Relaxed structures from a DFT study of the Σ3 (110) twist grain boundary in CsCl-type NiAl

They can include metastable forms and reference structures, such as a clean host or a free molecule. Learned potentials proposed many of the starting structures, and made any amorphous part.

One form of the boundary (39 Al and 39 Ni atoms), relaxed in r2SCAN:
78
Lattice="7.0148 0 0.0039 0 4.9602 0.0053 -1.1866 -1.7213 26.4951" pbc="T T T"
Ni 5.26 0.024 1.017
Al 0.596 0.811 1.004
Ni 2.923 1.649 1.015
Al 5.248 2.499 1.008
Ni 0.586 3.288 1.021
Al 2.924 4.13 1.013
Ni 6.428 1.651 2.987
Al 6.429 4.132 3.024
Ni 1.782 -0.028 3.059
Al 4.074 0.842 3.055
Al 1.77 2.461 3.054
Ni 4.063 3.334 3.065
Ni 5.274 0.052 5.021
Al 0.541 0.802 4.968
Al 5.3 2.501 4.97
Ni 0.566 3.251 5.017
Ni 2.92 1.645 5.172
Al 2.92 4.126 5.154
Ni 6.427 1.644 7.064
Al 6.427 4.124 7.081
Ni 4.073 0.038 7.216
Ni 1.764 3.238 7.213
Al 1.791 0.788 7.267
Al 4.047 2.487 7.267
Ni 0.555 -0.045 9.175
Al 5.275 0.828 9.183
Ni 2.919 1.636 9.247
Al 0.566 2.447 9.183
Ni 5.287 3.32 9.173
Al 2.92 4.117 9.213
Ni 4.093 -0.002 11.224
Al 1.741 0.793 11.228
Ni 6.429 1.635 11.221
Al 4.102 2.477 11.227
Ni 1.75 3.271 11.225
Al 6.429 4.115 11.221
Al 2.922 -0.847 13.249
Ni 0.582 -0.028 13.249
Al 5.262 0.814 13.248
Ni 2.922 1.634 13.249
Al 0.582 2.453 13.249
Ni 5.261 3.295 13.249
Al -0.585 -0.848 15.276
Ni 4.093 -0.003 15.272
Al 1.742 0.79 15.271
Ni -0.586 1.632 15.276
Al 4.102 2.474 15.27
Ni 1.75 3.269 15.274
Al 2.923 -0.849 17.285
Ni 0.556 -0.053 17.325
Al 5.277 0.82 17.315
Ni 2.924 1.631 17.251
Al 0.568 2.439 17.315
Ni 5.288 3.312 17.323
Al 1.796 0.78 19.23
Al 4.052 2.479 19.231
Ni 4.079 0.029 19.285
Ni 1.77 3.229 19.282
Al -0.584 -0.857 19.416
Ni -0.584 1.623 19.433
Al 2.923 -0.859 21.344
Ni 2.923 1.622 21.325
Ni 5.277 0.016 21.48
Al 0.543 0.766 21.528
Al 5.302 2.465 21.529
Ni 0.569 3.216 21.477
Ni 1.78 -0.067 23.433
Al 4.073 0.806 23.444
Al 1.769 2.425 23.443
Ni 4.061 3.295 23.439
Al -0.586 -0.865 23.474
Ni -0.585 1.616 23.511
Al 2.919 -0.863 25.484
Ni 5.257 -0.021 25.477
Al 0.595 0.768 25.489
Ni 2.92 1.618 25.483
Al 5.247 2.456 25.493
Ni 0.583 3.243 25.48
